Relaxed structures from a DFT study of these cases:
- MoOCl4 adsorbed on a full inhibitor layer of trimethoxy(propyl)silane (bound by Si(nPr)(OMe)3 → SiC5H13O2* + CH2O* + ½ H2; 2.0 per nm²) on bare W(110)
- the reaction MoOCl4 → MoOCl3* + Cl* at a full inhibitor layer of trimethoxy(propyl)silane (bound by Si(nPr)(OMe)3 → SiC5H13O2* + CH2O* + ½ H2; 2.0 per nm²) on bare W(110)
- MoOCl4 adsorbed on a full inhibitor layer of trimethoxy(propyl)silane (bound by Si(nPr)(OMe)3 → SiC5H13O2* + CH2O* + ½ H2; 2.0 per nm²), less one molecule per cell, on bare W(110)
- the reaction MoOCl4 → MoOCl3* + Cl* at a full inhibitor layer of trimethoxy(propyl)silane (bound by Si(nPr)(OMe)3 → SiC5H13O2* + CH2O* + ½ H2; 2.0 per nm²), less one molecule per cell, on bare W(110)

They can include metastable forms and reference structures, such as a clean host or a free molecule. Learned potentials proposed many of the starting structures, and made any amorphous part.

A slab (C18Cl4H45MoO10Si3W84), relaxed in r2SCAN+rVV10 with the first 42 atoms held:
165
Lattice="12.9382 0 0 -5.9863 11.47 0 0 0 27.5" pbc="T T F"
W 3.862 0.273 6
W 11.586 0.819 6
W 6.373 1.365 6
W 1.159 1.912 6
W 8.883 2.458 6
W 3.669 3.004 6
W -1.545 3.55 6
W 6.179 4.096 6
W 0.965 4.643 6
W 8.69 5.189 6
W 3.476 5.735 6
W -1.738 6.281 6
W 5.986 6.827 6
W 0.772 7.374 6
W 8.497 7.92 6
W 3.283 8.466 6
W -1.931 9.012 6
W 5.793 9.558 6
W 0.579 10.104 6
W -4.635 10.651 6
W 3.09 11.197 6
W 0 0 8.235
W 7.724 0.546 8.235
W 2.51 1.092 8.235
W 10.235 1.639 8.235
W 5.021 2.185 8.235
W -0.193 2.731 8.235
W 7.531 3.277 8.235
W 2.317 3.823 8.235
W 10.042 4.37 8.235
W 4.828 4.916 8.235
W -0.386 5.462 8.235
W 7.338 6.008 8.235
W 2.124 6.554 8.235
W -3.09 7.101 8.235
W 4.635 7.647 8.235
W -0.579 8.193 8.235
W 7.145 8.739 8.235
W 1.931 9.285 8.235
W -3.283 9.832 8.235
W 4.441 10.378 8.235
W -0.772 10.924 8.235
W 5.997 6.82 10.44
W -4.622 10.644 10.418
W 3.87 0.277 10.484
W 11.592 0.814 10.452
W 6.378 1.366 10.478
W 1.151 1.925 10.474
W 8.873 2.465 10.475
W 3.671 2.993 10.477
W -1.55 3.521 10.49
W 6.17 4.1 10.488
W 0.96 4.655 10.456
W 8.695 5.185 10.491
W 3.482 5.731 10.486
W -1.74 6.278 10.467
W 0.804 7.376 10.457
W 8.498 7.906 10.477
W 3.271 8.467 10.489
W -1.93 9.004 10.468
W 5.777 9.561 10.462
W 0.571 10.112 10.479
W 3.086 11.198 10.494
W 7.714 0.526 12.625
W 10.088 4.411 12.648
W 4.804 4.947 12.635
W -0.366 5.424 12.595
W 4.588 7.679 12.649
W -0.538 8.129 12.599
W 7.174 8.74 12.624
W -3.311 9.834 12.63
W 6.978 11.403 12.561
W 2.45 1.076 12.679
W 10.196 1.619 12.727
W 5.004 2.174 12.704
W -0.201 2.739 12.687
W 7.494 3.281 12.672
W 2.322 3.809 12.689
W 7.319 6.026 12.707
W -3.056 7.176 12.72
W 1.939 9.317 12.697
W 4.479 10.409 12.695
W -0.786 10.925 12.661
W 2.124 6.501 12.764
O -2.033 10.019 14.248
O 11.656 1.808 14.318
C -1.97 8.575 14.336
C 11.683 0.369 14.364
O 8.55 6.558 14.369
C 7.419 7.372 14.477
H 12.764 0.077 14.596
H -0.862 8.345 14.581
H 7.685 8.469 14.641
O 2.513 1.088 14.834
O 10.013 4.214 14.821
O 4.743 2.358 14.867
Si 3.033 2.749 14.866
Si 9.257 2.672 14.865
O 7.626 3.187 14.87
O 2.264 6.677 14.939
Si 3.457 7.921 14.872
O 2.38 9.29 14.866
H -2.486 8.242 15.242
H 5.149 11.465 15.234
H 6.775 7.062 15.298
H -4.312 10.79 15.44
H -0.981 4.323 15.536
H 6.143 4.446 15.517
H 6.332 1.317 15.613
H -1.935 5.834 15.575
H 0.29 6.796 15.569
H 0.979 10.579 15.629
H 4.784 0.435 15.686
C -1.965 4.758 15.741
C 5.266 1.406 15.813
H 0.577 8.872 15.84
C 1.999 0.257 15.885
C 7.118 4.103 15.865
C 1.244 6.387 15.904
C 1.384 9.597 15.866
H 7.802 4.943 15.985
H 1.155 5.304 15.977
H 5.292 8.61 16.261
H 1.157 0.754 16.376
H 4.918 6.932 16.497
C 4.453 7.929 16.469
H 3.214 11.446 16.451
H 2.78 0.034 16.612
C 9.627 2.086 16.61
H 3.465 5.216 16.6
H 10.714 1.986 16.71
C 2.682 3.201 16.663
H 1.61 3.421 16.746
H 5.102 1.775 16.828
H 7.016 3.569 16.811
H -2.275 4.566 16.764
H 1.509 6.812 16.87
H 1.837 9.6 16.855
H 7.851 0.93 17.014
C 8.936 0.818 17.101
H 2.835 2.301 17.272
H 9.351 2.924 17.266
H 4.558 4.05 17.298
C 3.503 4.345 17.259
Cl -4.564 8.838 17.364
Cl -1.446 9.561 17.69
C 3.892 8.256 17.858
H 3.518 9.282 17.868
H 3.04 7.613 18.096
Cl 8.872 5.856 18.397
C 9.286 0.498 18.549
Cl -0.901 6.483 18.458
H 1.998 5.077 18.642
Mo -2.814 7.844 18.6
H 10.351 0.276 18.656
C 3.03 4.716 18.659
H 5.782 8.812 18.763
H 5.39 7.114 18.943
C 4.958 8.118 18.939
H 2.736 11.111 18.923
H 3.653 5.493 19.106
H 9.06 1.349 19.195
H 3.06 3.846 19.319
H 4.545 8.316 19.929
O -3.003 8.283 20.177

A slab (C18Cl4H45MoO10Si3W84), relaxed in r2SCAN+rVV10 with the first 42 atoms held:
165
Lattice="12.9382 0 0 -5.9863 11.47 0 0 0 27.5" pbc="T T F"
W 3.862 0.273 6
W 11.586 0.819 6
W 6.373 1.365 6
W 1.159 1.912 6
W 8.883 2.458 6
W 3.669 3.004 6
W -1.545 3.55 6
W 6.179 4.096 6
W 0.965 4.643 6
W 8.69 5.189 6
W 3.476 5.735 6
W -1.738 6.281 6
W 5.986 6.827 6
W 0.772 7.374 6
W 8.497 7.92 6
W 3.283 8.466 6
W -1.931 9.012 6
W 5.793 9.558 6
W 0.579 10.104 6
W -4.635 10.651 6
W 3.09 11.197 6
W 0 0 8.235
W 7.724 0.546 8.235
W 2.51 1.092 8.235
W 10.235 1.639 8.235
W 5.021 2.185 8.235
W -0.193 2.731 8.235
W 7.531 3.277 8.235
W 2.317 3.823 8.235
W 10.042 4.37 8.235
W 4.828 4.916 8.235
W -0.386 5.462 8.235
W 7.338 6.008 8.235
W 2.124 6.554 8.235
W -3.09 7.101 8.235
W 4.635 7.647 8.235
W -0.579 8.193 8.235
W 7.145 8.739 8.235
W 1.931 9.285 8.235
W -3.283 9.832 8.235
W 4.441 10.378 8.235
W -0.772 10.924 8.235
W 5.997 6.821 10.439
W -4.622 10.644 10.419
W 3.869 0.277 10.484
W 11.592 0.813 10.454
W 6.379 1.365 10.478
W 1.151 1.923 10.474
W 8.873 2.464 10.475
W 3.671 2.992 10.477
W -1.549 3.521 10.489
W 6.17 4.1 10.488
W 0.96 4.654 10.454
W 8.695 5.185 10.49
W 3.483 5.73 10.484
W -1.74 6.279 10.467
W 0.804 7.377 10.454
W 8.498 7.907 10.478
W 3.271 8.467 10.489
W -1.929 9.004 10.47
W 5.776 9.561 10.463
W 0.57 10.112 10.479
W 3.086 11.197 10.497
W 7.714 0.524 12.627
W 10.089 4.414 12.644
W 4.806 4.944 12.632
W -0.367 5.426 12.593
W 4.593 7.678 12.65
W -0.538 8.131 12.6
W 7.175 8.743 12.622
W -3.31 9.834 12.632
W 6.976 11.404 12.564
W 2.45 1.074 12.677
W 10.198 1.622 12.732
W 5.004 2.174 12.703
W -0.201 2.741 12.686
W 7.494 3.282 12.673
W 2.323 3.805 12.688
W 7.323 6.025 12.703
W 2.121 6.501 12.749
W -3.058 7.176 12.724
W 1.941 9.314 12.701
W 4.477 10.409 12.703
W -0.785 10.925 12.663
O 11.659 1.822 14.32
C -1.957 8.579 14.339
O -2.031 10.022 14.251
C 11.684 0.384 14.367
O 8.531 6.562 14.375
C 7.399 7.376 14.471
H 12.766 0.091 14.596
H -0.846 8.359 14.583
H 7.671 8.473 14.632
O 2.506 1.08 14.84
O 10.018 4.243 14.816
O 4.741 2.35 14.864
Si 3.029 2.738 14.869
Si 9.262 2.701 14.863
O 7.628 3.208 14.869
O 2.248 6.654 14.904
Si 3.474 7.876 14.871
O 2.42 9.267 14.854
H 11.141 0.011 15.241
H -2.474 8.244 15.243
H 6.744 7.07 15.286
H -0.976 4.315 15.534
H 6.155 4.48 15.511
H -4.325 10.787 15.455
H 6.337 1.309 15.59
H -1.895 5.847 15.555
H 0.29 6.795 15.574
H 4.792 0.425 15.679
C -1.95 4.774 15.732
H 1.055 10.548 15.699
C 5.274 1.397 15.802
C 2.015 0.244 15.899
C 7.12 4.121 15.867
H 1.123 5.263 15.895
C 1.239 6.345 15.872
H 0.677 8.837 15.923
C 1.48 9.568 15.905
H 7.813 4.952 16.003
H 5.89 9.187 16.349
H 9.067 0.065 16.378
H 1.199 0.749 16.422
H 3.516 5.196 16.485
H 2.818 0.001 16.596
C 9.619 2.125 16.612
C 4.211 7.849 16.601
H 10.699 1.977 16.713
C 2.706 3.206 16.668
H 4.85 6.961 16.678
H 5.12 1.764 16.819
H 1.64 3.439 16.779
H 7.002 3.579 16.806
H -2.266 4.596 16.757
H 4.41 9.986 16.847
H 1.53 6.717 16.853
H 1.993 9.571 16.867
H 7.791 1.059 17.033
C 5.015 9.086 17.003
C 8.871 0.883 17.078
H 4.611 4.049 17.207
C 3.561 4.361 17.189
Cl -4.311 8.667 17.239
H 2.873 2.319 17.293
H 9.376 2.972 17.27
H 3.407 7.687 17.332
Cl -1.257 9.439 17.747
C 9.245 0.471 18.495
Cl 8.984 5.761 18.509
Cl -0.774 6.341 18.54
C 5.46 9.019 18.459
H 10.315 0.268 18.574
C 3.153 4.821 18.582
H 2.115 5.162 18.598
Mo -2.659 7.733 18.632
H 6.057 8.123 18.637
H 6.074 9.879 18.735
H 2.721 11.045 18.811
H 3.785 5.638 18.936
H 4.593 8.991 19.124
H 9.009 1.269 19.202
H 3.236 4.001 19.3
O -2.898 8.234 20.183

A slab (C18H45O9Si3W84), relaxed in r2SCAN+rVV10 with the first 42 atoms held:
159
Lattice="12.9382 0 0 -5.9863 11.47 0 0 0 27.5" pbc="T T F"
W 3.862 0.273 6
W 11.586 0.819 6
W 6.373 1.365 6
W 1.159 1.912 6
W 8.883 2.458 6
W 3.669 3.004 6
W -1.545 3.55 6
W 6.179 4.096 6
W 0.965 4.643 6
W 8.69 5.189 6
W 3.476 5.735 6
W -1.738 6.281 6
W 5.986 6.827 6
W 0.772 7.374 6
W 8.497 7.92 6
W 3.283 8.466 6
W -1.931 9.012 6
W 5.793 9.558 6
W 0.579 10.104 6
W -4.635 10.651 6
W 3.09 11.197 6
W 0 0 8.235
W 7.724 0.546 8.235
W 2.51 1.092 8.235
W 10.235 1.639 8.235
W 5.021 2.185 8.235
W -0.193 2.731 8.235
W 7.531 3.277 8.235
W 2.317 3.823 8.235
W 10.042 4.37 8.235
W 4.828 4.916 8.235
W -0.386 5.462 8.235
W 7.338 6.008 8.235
W 2.124 6.554 8.235
W -3.09 7.101 8.235
W 4.635 7.647 8.235
W -0.579 8.193 8.235
W 7.145 8.739 8.235
W 1.931 9.285 8.235
W -3.283 9.832 8.235
W 4.441 10.378 8.235
W -0.772 10.924 8.235
W 5.996 6.821 10.44
W -4.622 10.644 10.417
W 3.867 0.277 10.484
W 11.591 0.815 10.451
W 6.377 1.364 10.48
W 1.151 1.925 10.478
W 8.873 2.466 10.474
W 3.671 2.993 10.476
W -1.552 3.52 10.493
W 6.171 4.102 10.49
W 0.96 4.652 10.453
W 8.695 5.188 10.492
W 3.483 5.73 10.487
W -1.741 6.278 10.464
W 0.804 7.375 10.455
W 8.497 7.908 10.478
W 3.272 8.469 10.487
W -1.931 9.003 10.468
W 5.777 9.562 10.464
W 0.57 10.112 10.48
W 3.087 11.2 10.497
W 7.71 0.529 12.627
W 10.085 4.417 12.645
W 4.807 4.947 12.636
W -0.368 5.42 12.592
W -0.541 8.13 12.594
W 7.176 8.744 12.621
W -3.301 9.831 12.632
W 6.976 11.408 12.561
W 2.457 1.069 12.672
W 10.197 1.621 12.745
W 5.005 2.172 12.696
W -0.198 2.744 12.691
W 7.496 3.284 12.662
W 2.325 3.802 12.699
W 7.325 6.033 12.713
W 2.114 6.501 12.734
W -3.057 7.174 12.727
W 4.587 7.685 12.654
W 1.934 9.318 12.697
W 4.47 10.408 12.698
W -0.789 10.921 12.667
O 11.672 1.828 14.334
C -1.963 8.568 14.347
O -2.046 10.012 14.288
C 11.674 0.391 14.363
O 8.533 6.56 14.405
C 7.411 7.394 14.487
H 12.759 0.076 14.566
H -0.844 8.351 14.566
H 7.695 8.487 14.647
Si 9.255 2.677 14.843
Si 3.052 2.753 14.849
Si 3.455 7.88 14.846
O 2.561 1.07 14.873
O 4.767 2.371 14.885
O 7.621 3.184 14.894
O 9.993 4.237 14.855
O 2.25 6.645 14.936
O 2.385 9.261 14.888
H 11.149 0.019 15.245
H 6.729 7.085 15.281
H -2.461 8.2 15.25
H 6.18 4.496 15.507
H -4.312 10.818 15.517
H 6.343 1.289 15.583
H -1.017 4.268 15.609
H -1.885 5.825 15.555
H 0.291 6.788 15.576
H 4.776 0.446 15.682
H 1.051 10.566 15.717
C 5.284 1.406 15.807
C -1.983 4.759 15.765
C 1.94 0.331 15.911
C 7.136 4.117 15.868
H 1.114 5.252 15.889
C 1.239 6.335 15.882
H 0.623 8.863 15.923
H 5.809 9.246 15.858
C 1.45 9.573 15.921
H 7.842 4.942 15.981
H 9.142 0.025 16.31
H 1.039 0.844 16.267
H 3.513 5.221 16.464
C 9.627 2.094 16.604
H 4.871 6.975 16.62
C 4.276 7.895 16.552
H 2.635 0.203 16.746
H 10.714 1.991 16.695
C 2.74 3.221 16.667
H 5.153 1.772 16.831
H 1.674 3.45 16.788
H 6.998 3.593 16.818
H -2.321 4.612 16.793
C 5.186 9.109 16.75
H 4.566 10.008 16.816
H 1.529 6.69 16.874
H 1.954 9.56 16.89
C 8.945 0.808 17.049
H 7.859 0.945 17.049
H 4.647 4.087 17.14
C 3.594 4.385 17.163
H 2.923 2.345 17.302
H 9.346 2.91 17.283
H 3.544 7.835 17.37
H 6.741 8.145 17.91
C 6.072 9.007 17.985
H 6.692 9.899 18.11
C 9.392 0.355 18.434
H 10.475 0.214 18.467
C 3.239 4.839 18.573
H 2.196 5.163 18.631
H 2.938 10.882 18.729
H 3.868 5.671 18.9
H 5.473 8.884 18.892
H 9.135 1.104 19.188
H 3.365 4.022 19.289

A slab (C18Cl4H45MoO10Si3W84, net moment 1 μB), relaxed in r2SCAN+rVV10 with the first 42 atoms held:
165
Lattice="12.9382 0 0 -5.9863 11.47 0 0 0 27.5" pbc="T T F"
W 3.862 0.273 6
W 11.586 0.819 6
W 6.373 1.365 6
W 1.159 1.912 6
W 8.883 2.458 6
W 3.669 3.004 6
W -1.545 3.55 6
W 6.179 4.096 6
W 0.965 4.643 6
W 8.69 5.189 6
W 3.476 5.735 6
W -1.738 6.281 6
W 5.986 6.827 6
W 0.772 7.374 6
W 8.497 7.92 6
W 3.283 8.466 6
W -1.931 9.012 6
W 5.793 9.558 6
W 0.579 10.104 6
W -4.635 10.651 6
W 3.09 11.197 6
W 0 0 8.235
W 7.724 0.546 8.235
W 2.51 1.092 8.235
W 10.235 1.639 8.235
W 5.021 2.185 8.235
W -0.193 2.731 8.235
W 7.531 3.277 8.235
W 2.317 3.823 8.235
W 10.042 4.37 8.235
W 4.828 4.916 8.235
W -0.386 5.462 8.235
W 7.338 6.008 8.235
W 2.124 6.554 8.235
W -3.09 7.101 8.235
W 4.635 7.647 8.235
W -0.579 8.193 8.235
W 7.145 8.739 8.235
W 1.931 9.285 8.235
W -3.283 9.832 8.235
W 4.441 10.378 8.235
W -0.772 10.924 8.235
W 5.997 6.82 10.44
W -4.623 10.644 10.418
W 3.87 0.277 10.484
W 11.592 0.814 10.452
W 6.378 1.366 10.478
W 1.151 1.925 10.474
W 8.873 2.465 10.475
W 3.671 2.993 10.477
W -1.55 3.521 10.49
W 6.17 4.1 10.488
W 0.96 4.655 10.456
W 8.695 5.185 10.491
W 3.482 5.731 10.486
W -1.74 6.278 10.467
W 0.804 7.376 10.457
W 8.498 7.906 10.477
W 3.271 8.467 10.489
W -1.93 9.004 10.468
W 5.777 9.561 10.462
W 0.571 10.112 10.479
W 3.086 11.198 10.495
W 7.713 0.526 12.625
W 10.088 4.412 12.648
W 4.805 4.947 12.635
W -0.366 5.424 12.595
W -0.538 8.129 12.598
W 7.174 8.74 12.623
W -3.311 9.834 12.63
W 6.978 11.404 12.56
W 2.45 1.076 12.677
W 10.197 1.618 12.728
W 5.004 2.174 12.703
W -0.201 2.74 12.687
W 7.494 3.281 12.672
W 2.322 3.809 12.689
W 7.32 6.027 12.707
W -3.057 7.176 12.721
W 4.588 7.679 12.651
W 1.938 9.317 12.698
W 4.478 10.409 12.695
W -0.786 10.925 12.662
W 2.123 6.502 12.763
O 11.656 1.811 14.319
C -1.97 8.575 14.337
O -2.035 10.019 14.251
C 11.683 0.372 14.363
O 8.549 6.559 14.373
C 7.417 7.373 14.477
H 12.763 0.079 14.594
H -0.863 8.346 14.58
H 7.683 8.471 14.64
O 2.514 1.087 14.836
O 10.012 4.215 14.823
O 4.743 2.359 14.868
Si 3.033 2.749 14.865
Si 9.257 2.671 14.863
O 7.625 3.186 14.872
O 2.263 6.675 14.939
Si 3.456 7.921 14.871
O 2.379 9.289 14.868
H -2.485 8.24 15.242
H 5.15 11.467 15.235
H 6.771 7.062 15.296
H -4.313 10.79 15.441
H -0.981 4.323 15.535
H 6.145 4.447 15.519
H 6.331 1.318 15.613
H -1.936 5.833 15.579
H 0.29 6.793 15.568
H 0.977 10.577 15.631
H 4.784 0.435 15.683
C -1.965 4.757 15.742
C 5.266 1.405 15.812
H 0.575 8.87 15.838
C 1.997 0.258 15.886
C 7.12 4.104 15.866
C 1.244 6.383 15.902
C 1.382 9.595 15.867
H 7.804 4.943 15.983
H 1.154 5.3 15.971
H 5.287 8.611 16.266
H 1.155 0.755 16.374
H 4.915 6.932 16.499
C 4.449 7.928 16.471
H 3.214 11.445 16.451
H 2.777 0.036 16.614
C 9.627 2.084 16.609
H 3.466 5.216 16.603
H 10.713 1.985 16.709
C 2.683 3.2 16.664
H 1.611 3.42 16.748
H 5.101 1.773 16.828
H 7.018 3.571 16.813
H -2.273 4.561 16.766
H 1.509 6.805 16.87
H 1.834 9.596 16.856
H 7.85 0.929 17.014
C 8.936 0.817 17.1
H 2.836 2.3 17.272
H 9.35 2.922 17.265
H 4.559 4.047 17.297
C 3.505 4.342 17.26
Cl -4.563 8.835 17.388
Cl -1.449 9.568 17.71
C 3.886 8.253 17.86
H 3.512 9.279 17.872
H 3.032 7.61 18.095
Cl 8.88 5.858 18.424
C 9.287 0.497 18.549
Cl -0.898 6.493 18.477
H 2.001 5.069 18.647
Mo -2.812 7.851 18.627
H 10.352 0.276 18.655
C 3.034 4.712 18.662
H 5.773 8.807 18.772
H 5.38 7.108 18.946
C 4.949 8.112 18.943
H 2.738 11.11 18.923
H 3.656 5.49 19.107
H 9.061 1.348 19.195
H 3.068 3.841 19.321
H 4.534 8.308 19.933
O -3.001 8.29 20.205

A slab (C18Cl4H45MoO10Si3W84), relaxed in r2SCAN+rVV10 with the first 42 atoms held:
165
Lattice="12.9382 0 0 -5.9863 11.47 0 0 0 27.5" pbc="T T F"
W 3.862 0.273 6
W 11.586 0.819 6
W 6.373 1.365 6
W 1.159 1.912 6
W 8.883 2.458 6
W 3.669 3.004 6
W -1.545 3.55 6
W 6.179 4.096 6
W 0.965 4.643 6
W 8.69 5.189 6
W 3.476 5.735 6
W -1.738 6.281 6
W 5.986 6.827 6
W 0.772 7.374 6
W 8.497 7.92 6
W 3.283 8.466 6
W -1.931 9.012 6
W 5.793 9.558 6
W 0.579 10.104 6
W -4.635 10.651 6
W 3.09 11.197 6
W 0 0 8.235
W 7.724 0.546 8.235
W 2.51 1.092 8.235
W 10.235 1.639 8.235
W 5.021 2.185 8.235
W -0.193 2.731 8.235
W 7.531 3.277 8.235
W 2.317 3.823 8.235
W 10.042 4.37 8.235
W 4.828 4.916 8.235
W -0.386 5.462 8.235
W 7.338 6.008 8.235
W 2.124 6.554 8.235
W -3.09 7.101 8.235
W 4.635 7.647 8.235
W -0.579 8.193 8.235
W 7.145 8.739 8.235
W 1.931 9.285 8.235
W -3.283 9.832 8.235
W 4.441 10.378 8.235
W -0.772 10.924 8.235
W 0.952 4.646 10.45
W -4.625 10.644 10.411
W 3.871 0.273 10.488
W 11.586 0.811 10.46
W 6.375 1.363 10.478
W 1.149 1.919 10.469
W 8.874 2.467 10.476
W 3.665 2.987 10.473
W -1.548 3.536 10.492
W 6.176 4.101 10.478
W 8.693 5.19 10.488
W 3.49 5.731 10.463
W -1.738 6.278 10.474
W 5.978 6.832 10.465
W 0.802 7.378 10.457
W 8.496 7.905 10.478
W 3.289 8.484 10.502
W -1.925 9.004 10.473
W 5.782 9.557 10.461
W 0.584 10.113 10.484
W 3.079 11.204 10.5
W 7.719 0.51 12.636
W 4.817 4.913 12.59
W 2.128 6.543 12.614
W -0.543 8.171 12.57
W 7.172 8.748 12.606
W -3.325 9.844 12.626
W 6.961 11.405 12.569
W 2.451 1.077 12.682
W 10.205 1.63 12.718
W 5.008 2.156 12.705
W -0.195 2.754 12.685
W 7.486 3.285 12.655
W 2.34 3.776 12.657
W 10.099 4.441 12.658
W -0.367 5.384 12.652
W 7.348 6.021 12.709
W -3.07 7.183 12.718
W 4.589 7.615 12.696
W -0.789 10.927 12.669
W 1.938 9.316 12.757
W 4.457 10.395 12.785
O 11.664 1.901 14.318
C -1.978 8.553 14.331
O -2.068 10.004 14.258
C 11.719 0.474 14.38
O 8.522 6.565 14.398
H -0.109 0.207 14.546
C 7.395 7.389 14.474
H -0.885 8.347 14.6
H 7.663 8.48 14.644
Cl 0.74 6.256 14.744
Si 3.045 2.732 14.837
Si 9.165 2.673 14.819
O 2.554 1.069 14.899
O 4.755 2.38 14.913
O 7.544 3.217 14.867
O 9.94 4.196 14.852
O 4.386 7.609 14.885
Si 3.848 9.237 14.929
O 2.127 9.063 14.994
H -2.501 8.19 15.219
H 11.253 0.129 15.299
H 6.197 4.687 15.301
H 4.106 5.629 15.333
H 6.71 7.071 15.26
H 4.834 0.419 15.625
H -4.209 10.783 15.602
H 6.347 1.357 15.684
H -1.125 4.203 15.747
H -2.006 5.757 15.731
H 0.296 9.636 15.728
C 5.27 1.399 15.831
C 7.043 4.201 15.787
H 1.54 10.9 15.778
C -2.101 4.679 15.86
C 4.116 6.59 15.853
C 1.348 9.83 15.924
C 1.998 0.315 15.972
H 7.816 4.939 16.004
H 2.096 4.498 16.122
H 6.445 9.897 16.058
H 1.083 0.787 16.343
H 9.281 0.805 16.333
H 3.145 6.758 16.318
C 9.508 1.864 16.485
C 2.486 3.533 16.455
H 10.593 1.913 16.637
H 4.896 6.601 16.619
H 6.715 3.701 16.697
C 4.373 9.683 16.689
H 2.721 0.243 16.786
H 1.59 2.99 16.784
H 10.427 4.461 16.846
H 5.042 1.705 16.854
H 1.596 9.528 16.941
C 5.884 9.543 16.931
H 6.141 8.484 17.029
H 4.058 10.694 16.955
H 4.475 3.828 17.299
H 3.822 9.02 17.371
C 3.439 3.746 17.647
H 7.724 2.099 17.68
Cl -1.488 8.068 17.745
C 8.792 2.327 17.76
H 8.863 3.412 17.882
O 1.771 7.268 18.001
H 3.207 4.712 18.108
H 6.151 11.367 18.071
C 6.351 10.296 18.171
H 3.519 1.669 18.326
H 7.421 10.165 18.343
Mo 0.256 6.737 18.468
C 3.328 2.67 18.72
Cl -0.223 4.5 18.692
H 9.284 0.56 18.923
C 9.359 1.647 19.001
H 10.413 1.902 19.132
H 2.322 2.665 19.144
H 5.822 9.949 19.061
H 4.035 2.844 19.534
H 8.826 1.956 19.902
Cl 0.118 7.44 20.635

A slab (C18Cl4H45MoO10Si3W84), relaxed in r2SCAN+rVV10 with the first 42 atoms held:
165
Lattice="12.9382 0 0 -5.9863 11.47 0 0 0 27.5" pbc="T T F"
W 3.862 0.273 6
W 11.586 0.819 6
W 6.373 1.365 6
W 1.159 1.912 6
W 8.883 2.458 6
W 3.669 3.004 6
W -1.545 3.55 6
W 6.179 4.096 6
W 0.965 4.643 6
W 8.69 5.189 6
W 3.476 5.735 6
W -1.738 6.281 6
W 5.986 6.827 6
W 0.772 7.374 6
W 8.497 7.92 6
W 3.283 8.466 6
W -1.931 9.012 6
W 5.793 9.558 6
W 0.579 10.104 6
W -4.635 10.651 6
W 3.09 11.197 6
W 0 0 8.235
W 7.724 0.546 8.235
W 2.51 1.092 8.235
W 10.235 1.639 8.235
W 5.021 2.185 8.235
W -0.193 2.731 8.235
W 7.531 3.277 8.235
W 2.317 3.823 8.235
W 10.042 4.37 8.235
W 4.828 4.916 8.235
W -0.386 5.462 8.235
W 7.338 6.008 8.235
W 2.124 6.554 8.235
W -3.09 7.101 8.235
W 4.635 7.647 8.235
W -0.579 8.193 8.235
W 7.145 8.739 8.235
W 1.931 9.285 8.235
W -3.283 9.832 8.235
W 4.441 10.378 8.235
W -0.772 10.924 8.235
W 0.953 4.646 10.45
W -4.625 10.643 10.409
W 3.872 0.273 10.486
W 11.589 0.811 10.457
W 6.377 1.364 10.477
W 1.15 1.92 10.47
W 8.874 2.468 10.479
W 3.666 2.987 10.475
W -1.548 3.533 10.492
W 6.175 4.099 10.479
W 8.692 5.19 10.488
W 3.491 5.73 10.463
W -1.74 6.277 10.472
W 5.976 6.832 10.466
W 0.803 7.378 10.456
W 8.494 7.904 10.479
W 3.289 8.484 10.501
W -1.925 9.002 10.473
W 5.781 9.557 10.46
W 0.584 10.112 10.482
W 3.081 11.207 10.501
W 7.718 0.509 12.633
W 4.816 4.913 12.594
W -0.368 5.382 12.646
W 2.135 6.546 12.613
W -0.547 8.165 12.567
W 7.168 8.75 12.608
W -3.329 9.843 12.624
W 6.959 11.406 12.565
W 2.448 1.07 12.679
W 10.199 1.641 12.74
W 5.012 2.154 12.706
W -0.192 2.756 12.686
W 7.489 3.282 12.661
W 2.347 3.772 12.669
W 10.1 4.441 12.658
W 7.343 6.016 12.708
W -3.075 7.182 12.718
W 4.582 7.616 12.7
W -0.788 10.922 12.666
W 1.931 9.314 12.755
W 4.449 10.399 12.774
O -2.041 9.99 14.238
O 11.681 1.905 14.325
C -1.962 8.538 14.331
C 11.721 0.478 14.367
O 8.498 6.563 14.392
H 12.823 0.191 14.55
C 7.373 7.388 14.473
H -0.877 8.314 14.609
Cl 0.791 6.202 14.711
H 7.642 8.477 14.658
Si 3.046 2.72 14.85
O 9.977 4.213 14.846
O 2.505 1.078 14.881
O 4.756 2.334 14.891
Si 9.233 2.675 14.865
O 7.587 3.182 14.859
O 4.399 7.672 14.913
Si 3.821 9.289 14.925
O 2.105 9.053 14.978
H -2.509 8.203 15.216
H 11.225 0.121 15.262
H 6.69 7.065 15.257
H 6.137 4.521 15.382
H 4.189 5.698 15.388
H 4.816 0.385 15.64
H 0.24 9.629 15.627
H -3.931 10.691 15.641
H 6.345 1.302 15.665
H -2.492 6.031 15.664
C 5.269 1.361 15.82
C 7.046 4.108 15.817
H -1.264 4.765 15.898
C -2.331 4.981 15.882
C 4.073 6.669 15.874
C 2.051 0.26 15.965
H 0.596 3.665 16.029
H 7.759 4.912 16.01
C 1.274 9.698 15.955
H 1.541 10.755 16.046
H 3.035 6.772 16.197
H 1.04 0.556 16.257
H 6.382 10.199 16.415
C 2.667 3.379 16.577
H 3.064 4.397 16.62
C 9.427 2.095 16.653
H 6.806 3.572 16.737
H 4.746 6.751 16.732
C 4.266 9.778 16.698
H 2.722 0.363 16.818
H 8.862 1.164 16.783
H 5.054 1.682 16.842
H 10.156 4.741 16.847
H 11.47 2.766 16.918
C 1.174 3.412 16.926
H 6.047 8.56 16.875
H 1.387 9.197 16.916
H 3.946 10.8 16.925
H 11.291 1.047 17.023
C 5.743 9.593 17.067
H 0.848 2.412 17.224
H 8.852 2.843 17.217
C 10.811 1.988 17.302
H 3.219 2.809 17.335
O -0.87 7.269 17.287
Cl -3.85 8.258 17.391
H 3.658 9.138 17.353
H 1.112 5.417 17.737
C 0.856 4.399 18.041
H -0.207 4.396 18.297
Cl -1.373 10.388 18.344
Mo -1.771 8.103 18.415
C 6.028 9.935 18.524
H 5.761 10.97 18.744
C 10.738 2.087 18.821
H 7.082 9.793 18.762
H 1.419 4.161 18.947
H 10.329 3.054 19.128
H 10.093 1.31 19.238
H 5.442 9.298 19.192
H 11.726 1.986 19.277
Cl -2.223 7.224 20.474
